Relaxed structures from a DFT study of As substituting for Si at the coincidence interface of tetragonal WSi2(110) with Ti-terminated TiN(111)

They can include metastable forms and reference structures, such as a clean host or a free molecule. Learned potentials proposed many of the starting structures, and made any amorphous part.

A periodic cell (AsN27Si47Ti36W24), relaxed in r2SCAN with the first 30 atoms held:
135
Lattice="9.0291 0 0 4.4596 7.8509 0 1.1133 0.648 23.2139" pbc="T T T"
N 1.393 0.815 18.825
N 4.409 0.815 18.827
N 7.416 0.819 18.832
N 2.883 3.438 18.827
N 5.902 3.44 18.822
N 8.902 3.415 18.766
N 4.371 6.05 18.832
N 7.362 6.061 18.766
N 10.405 6.061 18.758
Ti 8.887 5.177 19.726
Ti 10.403 2.574 19.937
Ti 7.372 7.781 19.937
Ti 4.415 2.574 20.029
Ti 7.415 2.587 19.98
Ti 5.908 5.177 19.98
Ti 11.872 5.18 19.973
Ti 10.364 7.771 19.973
Ti 13.375 7.789 20.056
Si 8.938 2.495 22.19
Si 11.162 3.832 22.215
Si 6.611 3.853 22.22
Si 6.58 6.546 22.19
Si 11.195 6.52 22.194
Si 8.841 7.819 22.215
W 6.651 1.257 22.339
W 4.374 5.169 22.339
W 8.888 5.178 22.281
W 2.152 1.257 22.361
Si 4.374 2.55 22.499
Si 13.404 7.806 22.52
Si 6.669 1.261 1.333
W 8.917 2.57 1.343
Si 6.661 3.88 1.293
Si 11.166 3.877 1.334
Si 4.388 5.18 1.333
Si 8.894 5.179 1.288
W 6.636 6.488 1.343
Si 8.883 7.798 1.334
Si 2.142 1.249 1.392
W 4.419 2.575 1.371
W 11.134 6.483 1.373
Si 13.417 7.812 1.397
W 1.036 0.604 3.632
W 5.549 0.603 3.622
Si 3.299 1.921 3.63
Si 7.804 1.923 3.611
Si 5.527 3.217 3.626
Si 10.031 3.219 3.61
W 3.264 4.529 3.622
W 7.777 4.527 3.616
Si 5.526 5.837 3.611
Si 10.025 5.836 3.619
Si 7.752 7.133 3.61
Si 12.264 7.139 3.619
Si 2.161 1.257 5.884
Si 6.661 1.255 5.893
W 4.409 2.566 5.899
W 8.921 2.567 5.891
Si 6.659 3.875 5.88
Si 11.185 3.875 5.896
Si 4.382 5.171 5.893
Si 8.884 5.17 5.874
W 6.638 6.489 5.891
W 11.153 6.491 5.874
Si 8.895 7.811 5.896
Si 13.413 7.807 5.883
W 1.049 0.61 8.137
Si 10.053 5.85 8.087
Si 12.262 7.136 8.106
W 5.551 0.602 8.166
Si 3.29 1.915 8.214
Si 7.797 1.917 8.176
Si 5.522 3.213 8.207
Si 10.053 3.209 8.166
W 3.266 4.527 8.167
W 7.773 4.523 8.158
Si 5.518 5.831 8.176
Si 7.756 7.155 8.165
Si 13.379 7.785 10.206
As 8.918 5.189 10.317
W 4.405 2.562 10.438
W 8.921 2.567 10.385
W 6.64 6.488 10.384
W 11.152 6.49 10.359
Si 2.086 1.214 10.543
Si 6.616 3.85 10.508
Si 11.221 3.875 10.515
Si 4.356 5.265 10.549
Si 8.911 7.84 10.514
Si 6.732 1.185 10.55
Ti 13.403 7.806 12.668
Ti 7.382 2.564 12.76
Ti 10.445 2.562 12.767
Ti 5.873 5.158 12.76
Ti 8.867 5.166 12.758
Ti 11.916 5.17 12.796
Ti 7.385 7.822 12.766
Ti 10.376 7.815 12.796
Ti 4.4 2.567 13
N 8.919 1.693 13.903
N 7.385 4.302 13.927
N 10.405 4.307 13.918
N 5.873 6.925 13.903
N 8.881 6.926 13.918
N 11.896 6.928 13.909
N 2.883 1.682 13.975
N 5.926 1.683 13.966
N 4.387 4.329 13.966
Ti 1.403 0.821 15.12
Ti 7.416 0.817 15.128
Ti 8.907 3.434 15.084
Ti 4.369 6.051 15.129
Ti 7.382 6.055 15.084
Ti 10.389 6.052 15.095
Ti 4.405 0.799 15.162
Ti 2.867 3.441 15.162
Ti 5.913 3.446 15.163
N 8.889 5.178 16.331
N 7.413 2.547 16.368
N 10.408 2.546 16.368
N 4.4 2.565 16.408
N 5.872 5.194 16.369
N 11.913 5.195 16.368
N 7.351 7.799 16.368
N 10.397 7.799 16.368
N 13.389 7.797 16.369
Ti 2.906 1.695 17.649
Ti 8.919 1.693 17.606
Ti 7.374 4.296 17.573
Ti 10.422 4.302 17.573
Ti 5.873 6.925 17.606
Ti 8.884 6.944 17.573
Ti 11.885 6.922 17.615
Ti 5.902 1.69 17.662
Ti 4.382 4.304 17.662

A periodic cell (AsN27Si47Ti36W24), relaxed in r2SCAN with the first 30 atoms held:
135
Lattice="9.0291 0 0 4.4596 7.8509 0 1.1133 0.648 23.2139" pbc="T T T"
N 1.393 0.815 18.825
N 4.409 0.815 18.827
N 7.416 0.819 18.832
N 2.883 3.438 18.827
N 5.902 3.44 18.822
N 8.902 3.415 18.766
N 4.371 6.05 18.832
N 7.362 6.061 18.766
N 10.405 6.061 18.758
Ti 8.887 5.177 19.726
Ti 10.403 2.574 19.937
Ti 7.372 7.781 19.937
Ti 4.415 2.574 20.029
Ti 7.415 2.587 19.98
Ti 5.908 5.177 19.98
Ti 11.872 5.18 19.973
Ti 10.364 7.771 19.973
Ti 13.375 7.789 20.056
Si 8.938 2.495 22.19
Si 11.162 3.832 22.215
Si 6.611 3.853 22.22
Si 6.58 6.546 22.19
Si 11.195 6.52 22.194
Si 8.841 7.819 22.215
W 6.651 1.257 22.339
W 4.374 5.169 22.339
W 8.888 5.178 22.281
W 2.152 1.257 22.361
Si 4.374 2.55 22.499
Si 13.404 7.806 22.52
Si 6.664 1.26 1.334
W 8.911 2.569 1.343
Si 6.656 3.879 1.292
Si 11.161 3.876 1.334
Si 4.383 5.179 1.334
Si 8.889 5.178 1.288
W 6.631 6.487 1.344
Si 8.879 7.797 1.334
Si 2.136 1.248 1.391
W 4.414 2.574 1.371
W 11.13 6.483 1.373
Si 13.412 7.811 1.399
W 1.026 0.603 3.632
W 5.539 0.601 3.623
Si 3.287 1.919 3.626
Si 7.795 1.922 3.612
Si 5.517 3.217 3.626
Si 10.022 3.218 3.61
W 3.253 4.528 3.623
W 7.768 4.527 3.615
Si 5.517 5.837 3.612
Si 10.016 5.835 3.619
Si 7.743 7.133 3.61
Si 12.253 7.138 3.622
Si 2.146 1.255 5.886
Si 6.647 1.253 5.893
W 4.394 2.564 5.893
W 8.91 2.563 5.891
Si 6.65 3.877 5.873
Si 11.171 3.872 5.896
Si 4.367 5.17 5.893
Si 8.875 5.171 5.877
W 6.624 6.49 5.891
W 11.138 6.489 5.882
Si 8.879 7.81 5.896
Si 13.399 7.805 5.885
W 1.034 0.608 8.141
W 7.752 4.518 8.145
Si 10.03 5.844 8.111
Si 12.242 7.131 8.111
W 5.531 0.609 8.171
Si 3.268 1.909 8.218
Si 7.783 1.91 8.171
Si 5.491 3.202 8.156
Si 10.03 3.216 8.176
W 3.256 4.518 8.171
Si 5.5 5.833 8.171
Si 7.745 7.142 8.175
Si 8.945 5.212 10.23
Si 13.371 7.788 10.211
W 4.37 2.549 10.436
W 8.903 2.57 10.385
W 6.626 6.481 10.385
W 11.127 6.482 10.357
Si 2.081 1.217 10.54
Si 11.151 3.9 10.522
Si 8.894 7.779 10.521
Si 6.71 1.144 10.55
As 6.65 3.876 10.579
Si 4.304 5.277 10.55
Ti 8.893 5.182 12.713
Ti 13.403 7.807 12.677
Ti 7.391 2.557 12.777
Ti 10.448 2.564 12.762
Ti 5.869 5.173 12.776
Ti 11.914 5.17 12.803
Ti 7.385 7.827 12.762
Ti 10.373 7.815 12.803
Ti 4.403 2.57 12.999
N 8.923 1.696 13.904
N 7.396 4.31 13.915
N 10.409 4.306 13.915
N 5.876 6.929 13.905
N 8.88 6.932 13.915
N 11.898 6.931 13.912
N 2.885 1.684 13.973
N 5.928 1.684 13.968
N 4.387 4.332 13.968
Ti 1.402 0.822 15.122
Ti 7.417 0.82 15.133
Ti 8.913 3.443 15.081
Ti 4.371 6.051 15.134
Ti 7.391 6.058 15.081
Ti 10.386 6.051 15.089
Ti 4.409 0.803 15.161
Ti 2.872 3.445 15.162
Ti 5.914 3.448 15.163
N 8.89 5.18 16.329
N 7.415 2.55 16.368
N 10.41 2.549 16.367
N 4.402 2.567 16.408
N 5.875 5.196 16.368
N 11.912 5.196 16.369
N 7.354 7.8 16.367
N 10.397 7.799 16.369
N 13.39 7.799 16.37
Ti 2.906 1.696 17.648
Ti 8.92 1.694 17.607
Ti 7.374 4.297 17.571
Ti 10.422 4.303 17.573
Ti 5.874 6.926 17.607
Ti 8.884 6.945 17.573
Ti 11.886 6.923 17.615
Ti 5.903 1.691 17.663
Ti 4.383 4.304 17.663

A periodic cell (AsN27Si47Ti36W24), relaxed in r2SCAN with the first 30 atoms held:
135
Lattice="9.0291 0 0 4.4596 7.8509 0 1.1133 0.648 23.2139" pbc="T T T"
N 1.393 0.815 18.825
N 4.409 0.815 18.827
N 7.416 0.819 18.832
N 2.883 3.438 18.827
N 5.902 3.44 18.822
N 8.902 3.415 18.766
N 4.371 6.05 18.832
N 7.362 6.061 18.766
N 10.405 6.061 18.758
Ti 8.887 5.177 19.726
Ti 10.403 2.574 19.937
Ti 7.372 7.781 19.937
Ti 4.415 2.574 20.029
Ti 7.415 2.587 19.98
Ti 5.908 5.177 19.98
Ti 11.872 5.18 19.973
Ti 10.364 7.771 19.973
Ti 13.375 7.789 20.056
Si 8.938 2.495 22.19
Si 11.162 3.832 22.215
Si 6.611 3.853 22.22
Si 6.58 6.546 22.19
Si 11.195 6.52 22.194
Si 8.841 7.819 22.215
W 6.651 1.257 22.339
W 4.374 5.169 22.339
W 8.888 5.178 22.281
W 2.152 1.257 22.361
Si 4.374 2.55 22.499
Si 13.404 7.806 22.52
Si 6.668 1.26 1.333
W 8.916 2.568 1.343
Si 6.66 3.878 1.293
Si 11.165 3.875 1.334
Si 4.387 5.178 1.333
Si 8.893 5.177 1.288
W 6.635 6.486 1.343
Si 8.882 7.797 1.334
Si 2.14 1.248 1.392
W 4.418 2.573 1.371
W 11.133 6.482 1.374
Si 13.415 7.811 1.399
W 1.034 0.601 3.632
W 5.548 0.6 3.623
Si 3.297 1.918 3.631
Si 7.802 1.921 3.612
Si 5.525 3.215 3.626
Si 10.029 3.216 3.61
W 3.261 4.526 3.622
W 7.775 4.525 3.615
Si 5.523 5.834 3.608
Si 10.023 5.833 3.62
Si 7.75 7.131 3.609
Si 12.261 7.136 3.623
Si 2.158 1.255 5.885
Si 6.659 1.253 5.894
W 4.407 2.563 5.897
W 8.921 2.561 5.892
Si 6.657 3.872 5.88
Si 11.183 3.872 5.896
Si 4.379 5.166 5.895
Si 8.886 5.167 5.876
W 6.633 6.487 5.886
W 11.148 6.485 5.881
Si 8.894 7.809 5.89
Si 13.41 7.801 5.883
W 1.049 0.603 8.139
W 7.762 4.519 8.143
Si 10.04 5.835 8.119
Si 7.742 7.134 8.127
Si 12.254 7.129 8.107
W 5.547 0.6 8.165
Si 3.287 1.915 8.214
Si 7.794 1.91 8.174
Si 5.522 3.206 8.214
Si 10.047 3.212 8.171
W 3.268 4.519 8.174
Si 5.511 5.822 8.178
Si 8.934 5.127 10.243
Si 13.387 7.76 10.206
W 4.409 2.555 10.44
W 8.922 2.568 10.383
W 6.64 6.478 10.386
W 11.142 6.478 10.355
Si 2.048 1.236 10.548
Si 6.781 1.208 10.549
Si 6.673 3.884 10.515
Si 11.178 3.901 10.52
Si 4.36 5.242 10.545
As 8.917 7.769 10.578
Ti 8.869 5.153 12.718
Ti 13.402 7.817 12.672
Ti 7.379 2.568 12.765
Ti 10.446 2.566 12.776
Ti 5.873 5.164 12.756
Ti 11.916 5.178 12.796
Ti 7.376 7.824 12.773
Ti 10.38 7.823 12.805
Ti 4.399 2.578 13.005
N 8.918 1.697 13.906
N 7.383 4.306 13.921
N 10.408 4.311 13.914
N 5.873 6.927 13.903
N 8.88 6.924 13.909
N 11.897 6.932 13.908
N 2.883 1.687 13.978
N 5.923 1.688 13.97
N 4.385 4.337 13.966
Ti 1.404 0.823 15.124
Ti 7.414 0.82 15.132
Ti 8.907 3.44 15.079
Ti 10.385 6.05 15.091
Ti 4.369 6.054 15.13
Ti 7.387 6.052 15.08
Ti 4.403 0.804 15.161
Ti 2.867 3.445 15.165
Ti 5.913 3.45 15.163
N 8.889 5.179 16.329
N 10.407 2.55 16.368
N 4.4 2.567 16.409
N 7.413 2.55 16.368
N 5.873 5.196 16.368
N 11.912 5.197 16.368
N 7.352 7.799 16.367
N 10.396 7.8 16.367
N 13.388 7.799 16.369
Ti 8.919 1.694 17.608
Ti 7.374 4.298 17.573
Ti 10.421 4.304 17.572
Ti 5.873 6.926 17.606
Ti 8.884 6.946 17.572
Ti 11.885 6.922 17.614
Ti 2.905 1.696 17.65
Ti 5.902 1.691 17.663
Ti 4.381 4.304 17.661

A periodic cell (AsN27Si47Ti36W24), relaxed in r2SCAN with the first 30 atoms held:
135
Lattice="9.0291 0 0 4.4596 7.8509 0 1.1133 0.648 23.2139" pbc="T T T"
N 1.393 0.815 18.825
N 4.409 0.815 18.827
N 7.416 0.819 18.832
N 2.883 3.438 18.827
N 5.902 3.44 18.822
N 8.902 3.415 18.766
N 4.371 6.05 18.832
N 7.362 6.061 18.766
N 10.405 6.061 18.758
Ti 8.887 5.177 19.726
Ti 10.403 2.574 19.937
Ti 7.372 7.781 19.937
Ti 4.415 2.574 20.029
Ti 7.415 2.587 19.98
Ti 5.908 5.177 19.98
Ti 11.872 5.18 19.973
Ti 10.364 7.771 19.973
Ti 13.375 7.789 20.056
Si 8.938 2.495 22.19
Si 11.162 3.832 22.215
Si 6.611 3.853 22.22
Si 6.58 6.546 22.19
Si 11.195 6.52 22.194
Si 8.841 7.819 22.215
W 6.651 1.257 22.339
W 4.374 5.169 22.339
W 8.888 5.178 22.281
W 2.152 1.257 22.361
Si 4.374 2.55 22.499
Si 13.404 7.806 22.52
Si 6.668 1.262 1.333
W 8.915 2.571 1.344
Si 6.66 3.881 1.292
Si 11.164 3.878 1.334
Si 4.386 5.181 1.333
Si 8.892 5.18 1.288
W 6.635 6.489 1.344
Si 8.882 7.799 1.334
Si 2.14 1.25 1.391
W 4.417 2.576 1.371
W 11.133 6.485 1.374
Si 13.415 7.813 1.398
W 1.032 0.606 3.633
W 5.546 0.605 3.623
Si 3.296 1.923 3.63
Si 7.801 1.926 3.612
Si 5.525 3.221 3.621
Si 10.028 3.221 3.61
W 3.261 4.532 3.623
W 7.775 4.53 3.615
Si 5.523 5.84 3.612
Si 10.022 5.838 3.619
Si 7.749 7.136 3.61
Si 12.26 7.141 3.623
Si 2.153 1.258 5.88
Si 6.656 1.26 5.894
W 4.406 2.57 5.893
W 8.919 2.567 5.891
Si 6.657 3.88 5.88
Si 11.18 3.88 5.895
Si 4.379 5.173 5.894
Si 8.883 5.175 5.877
W 6.633 6.495 5.892
W 11.146 6.492 5.882
Si 8.891 7.812 5.895
Si 13.408 7.809 5.886
W 1.044 0.613 8.144
W 7.763 4.523 8.145
Si 10.038 5.847 8.118
Si 12.25 7.135 8.104
W 5.541 0.614 8.171
Si 3.304 1.928 8.16
Si 7.795 1.917 8.177
Si 5.527 3.221 8.215
Si 10.042 3.223 8.171
W 3.267 4.521 8.171
Si 5.513 5.838 8.177
Si 7.758 7.147 8.171
Si 8.914 5.192 10.235
Si 13.335 7.766 10.206
W 4.42 2.576 10.439
W 8.92 2.577 10.386
W 6.643 6.49 10.386
W 11.143 6.49 10.357
Si 6.707 1.21 10.547
Si 6.684 3.895 10.514
Si 11.152 3.966 10.523
Si 4.361 5.239 10.547
Si 8.952 7.745 10.522
As 2.114 1.235 10.602
Ti 8.868 5.168 12.707
Ti 13.385 7.797 12.682
Ti 7.381 2.568 12.758
Ti 10.432 2.572 12.782
Ti 5.873 5.158 12.758
Ti 11.916 5.169 12.802
Ti 7.384 7.809 12.781
Ti 10.374 7.818 12.802
Ti 4.401 2.569 13.002
N 8.913 1.692 13.906
N 7.384 4.303 13.918
N 10.403 4.311 13.917
N 5.869 6.923 13.907
N 8.882 6.925 13.917
N 11.893 6.928 13.908
N 2.879 1.681 13.97
N 5.925 1.684 13.968
N 4.386 4.329 13.968
Ti 1.4 0.82 15.124
Ti 7.414 0.819 15.132
Ti 8.902 3.44 15.078
Ti 4.368 6.049 15.132
Ti 7.384 6.05 15.078
Ti 10.384 6.049 15.089
Ti 4.401 0.802 15.164
Ti 2.867 3.438 15.164
Ti 5.909 3.445 15.162
N 8.887 5.178 16.329
N 7.412 2.55 16.369
N 10.405 2.547 16.368
N 4.399 2.565 16.409
N 5.873 5.194 16.369
N 11.91 5.195 16.368
N 7.35 7.797 16.368
N 10.395 7.798 16.368
N 13.387 7.797 16.37
Ti 8.919 1.693 17.608
Ti 7.373 4.296 17.573
Ti 10.421 4.302 17.572
Ti 5.872 6.926 17.607
Ti 8.883 6.944 17.573
Ti 11.885 6.922 17.615
Ti 2.905 1.695 17.65
Ti 5.901 1.691 17.662
Ti 4.381 4.303 17.662

A periodic cell (AsN27Si47Ti36W24), relaxed in r2SCAN with the first 30 atoms held:
135
Lattice="9.0291 0 0 4.4596 7.8509 0 1.1133 0.648 23.2139" pbc="T T T"
N 1.393 0.815 18.825
N 4.409 0.815 18.827
N 7.416 0.819 18.832
N 2.883 3.438 18.827
N 5.902 3.44 18.822
N 8.902 3.415 18.766
N 4.371 6.05 18.832
N 7.362 6.061 18.766
N 10.405 6.061 18.758
Ti 8.887 5.177 19.726
Ti 10.403 2.574 19.937
Ti 7.372 7.781 19.937
Ti 4.415 2.574 20.029
Ti 7.415 2.587 19.98
Ti 5.908 5.177 19.98
Ti 11.872 5.18 19.973
Ti 10.364 7.771 19.973
Ti 13.375 7.789 20.056
Si 8.938 2.495 22.19
Si 11.162 3.832 22.215
Si 6.611 3.853 22.22
Si 6.58 6.546 22.19
Si 11.195 6.52 22.194
Si 8.841 7.819 22.215
W 6.651 1.257 22.339
W 4.374 5.169 22.339
W 8.888 5.178 22.281
W 2.152 1.257 22.361
Si 4.374 2.55 22.499
Si 13.404 7.806 22.52
Si 6.666 1.26 1.333
W 8.913 2.569 1.342
Si 6.658 3.879 1.293
Si 11.163 3.876 1.333
Si 4.385 5.179 1.334
Si 8.89 5.178 1.289
W 6.633 6.487 1.343
Si 8.88 7.797 1.334
Si 2.138 1.248 1.392
W 4.416 2.574 1.371
W 11.131 6.483 1.373
Si 13.414 7.811 1.399
W 1.03 0.603 3.632
W 5.542 0.601 3.622
Si 3.292 1.92 3.63
Si 7.798 1.922 3.611
Si 5.521 3.217 3.626
Si 10.027 3.218 3.605
W 3.258 4.528 3.622
W 7.771 4.527 3.614
Si 5.52 5.836 3.612
Si 10.019 5.835 3.62
Si 7.746 7.133 3.609
Si 12.257 7.137 3.623
Si 2.153 1.256 5.886
Si 6.649 1.252 5.887
W 4.4 2.565 5.897
W 8.915 2.563 5.887
Si 6.651 3.876 5.878
Si 11.177 3.874 5.897
Si 4.372 5.168 5.895
Si 8.88 5.17 5.875
W 6.628 6.489 5.892
W 11.142 6.487 5.88
Si 8.884 7.808 5.897
Si 13.404 7.803 5.884
W 1.036 0.612 8.141
Si 7.801 1.922 8.127
W 7.759 4.514 8.141
Si 10.033 5.842 8.114
Si 12.249 7.129 8.113
W 5.537 0.602 8.163
Si 3.283 1.911 8.218
Si 5.511 3.213 8.211
Si 10.044 3.214 8.177
W 3.258 4.52 8.174
Si 5.506 5.829 8.171
Si 7.749 7.144 8.171
Si 8.924 5.175 10.23
Si 13.419 7.74 10.219
W 4.397 2.555 10.441
W 8.916 2.57 10.387
W 6.632 6.481 10.383
W 11.135 6.482 10.355
Si 2.095 1.226 10.542
Si 6.679 3.937 10.518
Si 11.149 3.906 10.523
Si 4.344 5.223 10.544
Si 8.858 7.726 10.512
As 6.707 1.192 10.609
Ti 8.873 5.173 12.703
Ti 13.419 7.803 12.689
Ti 7.393 2.577 12.771
Ti 10.443 2.566 12.765
Ti 5.873 5.163 12.768
Ti 11.912 5.175 12.797
Ti 7.388 7.828 12.768
Ti 10.368 7.811 12.806
Ti 4.394 2.576 13.006
N 8.921 1.696 13.908
N 7.389 4.311 13.922
N 10.406 4.309 13.913
N 5.876 6.927 13.904
N 8.878 6.928 13.917
N 11.899 6.932 13.912
N 2.882 1.685 13.977
N 5.927 1.688 13.958
N 4.385 4.335 13.969
Ti 1.405 0.824 15.125
Ti 7.415 0.82 15.133
Ti 8.909 3.443 15.078
Ti 4.368 6.051 15.134
Ti 7.387 6.057 15.079
Ti 10.386 6.051 15.087
Ti 4.408 0.806 15.163
Ti 2.871 3.444 15.162
Ti 5.912 3.447 15.164
N 8.89 5.18 16.329
N 4.401 2.567 16.409
N 7.415 2.55 16.368
N 10.408 2.55 16.368
N 5.875 5.196 16.369
N 11.911 5.197 16.369
N 7.353 7.8 16.368
N 10.397 7.799 16.369
N 13.389 7.799 16.37
Ti 2.906 1.696 17.649
Ti 8.92 1.695 17.607
Ti 7.374 4.297 17.572
Ti 10.423 4.303 17.573
Ti 5.873 6.927 17.608
Ti 8.885 6.945 17.572
Ti 11.886 6.923 17.616
Ti 5.902 1.692 17.663
Ti 4.382 4.304 17.662

A periodic cell (AsN27Si47Ti36W24), relaxed in r2SCAN with the first 30 atoms held:
135
Lattice="9.0291 0 0 4.4596 7.8509 0 1.1133 0.648 23.2139" pbc="T T T"
N 1.393 0.815 18.825
N 4.409 0.815 18.827
N 7.416 0.819 18.832
N 2.883 3.438 18.827
N 5.902 3.44 18.822
N 8.902 3.415 18.766
N 4.371 6.05 18.832
N 7.362 6.061 18.766
N 10.405 6.061 18.758
Ti 8.887 5.177 19.726
Ti 10.403 2.574 19.937
Ti 7.372 7.781 19.937
Ti 4.415 2.574 20.029
Ti 7.415 2.587 19.98
Ti 5.908 5.177 19.98
Ti 11.872 5.18 19.973
Ti 10.364 7.771 19.973
Ti 13.375 7.789 20.056
Si 8.938 2.495 22.19
Si 11.162 3.832 22.215
Si 6.611 3.853 22.22
Si 6.58 6.546 22.19
Si 11.195 6.52 22.194
Si 8.841 7.819 22.215
W 6.651 1.257 22.339
W 4.374 5.169 22.339
W 8.888 5.178 22.281
W 2.152 1.257 22.361
Si 4.374 2.55 22.499
Si 13.404 7.806 22.52
Si 6.666 1.26 1.333
W 8.913 2.568 1.343
Si 6.658 3.878 1.293
Si 11.163 3.875 1.334
Si 4.385 5.179 1.333
Si 8.891 5.177 1.287
W 6.633 6.487 1.343
Si 8.881 7.797 1.334
Si 2.138 1.248 1.391
W 4.416 2.573 1.371
W 11.132 6.482 1.373
Si 13.414 7.81 1.398
W 1.031 0.601 3.633
W 5.543 0.6 3.621
Si 3.293 1.918 3.63
Si 7.799 1.921 3.611
Si 5.521 3.215 3.625
Si 10.025 3.216 3.608
W 3.258 4.526 3.622
W 7.771 4.525 3.615
Si 5.52 5.835 3.611
Si 10.018 5.833 3.616
Si 7.747 7.131 3.608
Si 12.257 7.136 3.622
Si 2.154 1.254 5.885
Si 6.651 1.251 5.893
W 4.401 2.562 5.898
W 8.917 2.558 5.891
Si 6.652 3.872 5.876
Si 11.175 3.871 5.893
Si 4.373 5.166 5.893
Si 8.879 5.168 5.875
W 6.628 6.491 5.891
W 11.139 6.484 5.874
Si 8.885 7.805 5.893
Si 13.407 7.804 5.882
W 7.758 4.515 8.139
Si 10.029 5.837 8.113
Si 12.238 7.123 8.082
W 1.033 0.601 8.158
W 5.541 0.597 8.166
Si 3.283 1.911 8.208
Si 7.782 1.918 8.164
Si 5.516 3.21 8.207
Si 10.038 3.21 8.175
W 3.257 4.522 8.166
Si 5.512 5.819 8.165
Si 7.75 7.143 8.175
Si 8.915 5.187 10.23
As 13.377 7.784 10.298
W 4.4 2.558 10.437
W 8.913 2.571 10.385
W 6.639 6.478 10.385
W 11.126 6.475 10.359
Si 6.641 1.232 10.528
Si 2.168 1.262 10.523
Si 6.688 3.892 10.516
Si 11.137 3.918 10.525
Si 4.352 5.161 10.528
Si 8.907 7.747 10.524
Ti 8.876 5.172 12.701
Ti 13.411 7.811 12.732
Ti 7.386 2.565 12.761
Ti 10.45 2.564 12.766
Ti 5.875 5.163 12.762
Ti 11.919 5.173 12.796
Ti 7.387 7.827 12.765
Ti 10.379 7.818 12.794
Ti 4.403 2.57 12.998
N 8.921 1.697 13.913
N 7.39 4.305 13.913
N 10.409 4.309 13.91
N 5.877 6.926 13.914
N 8.884 6.929 13.91
N 11.901 6.932 13.918
N 2.888 1.685 13.976
N 5.927 1.686 13.966
N 4.389 4.33 13.967
Ti 1.41 0.826 15.128
Ti 7.413 0.822 15.136
Ti 8.909 3.442 15.075
Ti 4.371 6.046 15.136
Ti 7.389 6.054 15.076
Ti 10.387 6.051 15.086
Ti 4.408 0.803 15.16
Ti 2.872 3.443 15.161
Ti 5.914 3.448 15.161
N 8.891 5.18 16.327
N 4.402 2.567 16.408
N 7.415 2.552 16.369
N 10.409 2.551 16.368
N 5.877 5.194 16.369
N 11.912 5.196 16.369
N 7.355 7.799 16.368
N 10.396 7.798 16.369
N 13.39 7.799 16.373
Ti 8.92 1.695 17.608
Ti 7.375 4.297 17.572
Ti 10.423 4.303 17.572
Ti 5.874 6.926 17.608
Ti 8.885 6.945 17.572
Ti 11.885 6.922 17.616
Ti 2.907 1.696 17.65
Ti 5.902 1.692 17.662
Ti 4.383 4.303 17.663

A periodic cell (AsN27Si47Ti36W24), relaxed in r2SCAN with the first 30 atoms held:
135
Lattice="9.0291 0 0 4.4596 7.8509 0 1.1133 0.648 23.2139" pbc="T T T"
N 1.393 0.815 18.825
N 4.409 0.815 18.827
N 7.416 0.819 18.832
N 2.883 3.438 18.827
N 5.902 3.44 18.822
N 8.902 3.415 18.766
N 4.371 6.05 18.832
N 7.362 6.061 18.766
N 10.405 6.061 18.758
Ti 8.887 5.177 19.726
Ti 10.403 2.574 19.937
Ti 7.372 7.781 19.937
Ti 4.415 2.574 20.029
Ti 7.415 2.587 19.98
Ti 5.908 5.177 19.98
Ti 11.872 5.18 19.973
Ti 10.364 7.771 19.973
Ti 13.375 7.789 20.056
Si 8.938 2.495 22.19
Si 11.162 3.832 22.215
Si 6.611 3.853 22.22
Si 6.58 6.546 22.19
Si 11.195 6.52 22.194
Si 8.841 7.819 22.215
W 6.651 1.257 22.339
W 4.374 5.169 22.339
W 8.888 5.178 22.281
W 2.152 1.257 22.361
Si 4.374 2.55 22.499
Si 13.404 7.806 22.52
Si 6.667 1.261 1.331
W 8.914 2.57 1.344
Si 6.66 3.88 1.291
Si 11.164 3.877 1.332
Si 4.386 5.18 1.332
Si 8.891 5.179 1.286
W 6.634 6.488 1.344
Si 8.882 7.798 1.332
Si 2.139 1.249 1.389
W 4.417 2.575 1.372
W 11.132 6.483 1.374
Si 13.413 7.811 1.394
W 1.029 0.602 3.626
W 5.545 0.604 3.623
Si 3.298 1.923 3.624
Si 7.8 1.923 3.61
Si 5.525 3.22 3.621
Si 10.026 3.22 3.607
W 3.261 4.529 3.623
W 7.774 4.528 3.617
Si 5.521 5.838 3.61
Si 10.022 5.837 3.618
Si 7.748 7.133 3.607
Si 12.258 7.138 3.621
Si 2.138 1.248 5.837
Si 6.653 1.257 5.894
W 4.402 2.566 5.899
W 8.919 2.563 5.892
Si 6.655 3.877 5.878
Si 11.175 3.883 5.891
Si 4.376 5.169 5.894
Si 8.883 5.173 5.875
W 6.631 6.494 5.893
W 11.146 6.491 5.881
Si 8.893 7.804 5.891
Si 13.403 7.804 5.888
W 1.034 0.605 8.135
W 7.765 4.522 8.14
Si 10.046 5.85 8.123
Si 12.255 7.135 8.11
W 5.54 0.609 8.167
As 3.281 1.913 8.229
Si 7.795 1.903 8.179
Si 5.565 3.241 8.227
Si 9.999 3.252 8.177
W 3.263 4.521 8.167
Si 5.503 5.843 8.179
Si 7.764 7.093 8.177
Si 8.919 5.194 10.239
Si 13.365 7.782 10.204
W 4.418 2.573 10.44
W 8.918 2.572 10.387
W 6.639 6.489 10.387
W 11.141 6.487 10.358
Si 6.683 3.893 10.528
Si 11.157 3.918 10.543
Si 8.915 7.769 10.542
Si 2.037 1.189 10.629
Si 6.714 1.196 10.558
Si 4.353 5.249 10.557
Ti 8.874 5.171 12.707
Ti 13.411 7.812 12.67
Ti 7.381 2.568 12.764
Ti 10.443 2.569 12.783
Ti 5.874 5.158 12.764
Ti 11.917 5.173 12.805
Ti 7.387 7.819 12.782
Ti 10.378 7.816 12.805
Ti 4.398 2.567 13
N 8.918 1.696 13.907
N 7.388 4.305 13.919
N 10.406 4.312 13.92
N 5.875 6.925 13.907
N 8.885 6.926 13.92
N 11.899 6.931 13.91
N 2.882 1.682 13.98
N 5.926 1.685 13.969
N 4.387 4.33 13.969
Ti 1.403 0.822 15.127
Ti 7.417 0.819 15.132
Ti 8.907 3.443 15.08
Ti 4.37 6.052 15.132
Ti 7.389 6.052 15.08
Ti 10.385 6.05 15.091
Ti 4.406 0.805 15.166
Ti 2.872 3.441 15.167
Ti 5.912 3.447 15.163
N 8.889 5.179 16.33
N 7.414 2.55 16.369
N 10.407 2.549 16.37
N 4.401 2.566 16.41
N 5.875 5.195 16.369
N 11.913 5.197 16.37
N 7.352 7.798 16.37
N 10.398 7.799 16.37
N 13.388 7.798 16.37
Ti 8.92 1.694 17.608
Ti 7.374 4.297 17.574
Ti 10.422 4.303 17.573
Ti 5.873 6.926 17.607
Ti 8.884 6.945 17.574
Ti 11.886 6.923 17.616
Ti 2.906 1.696 17.651
Ti 5.902 1.691 17.663
Ti 4.382 4.304 17.663
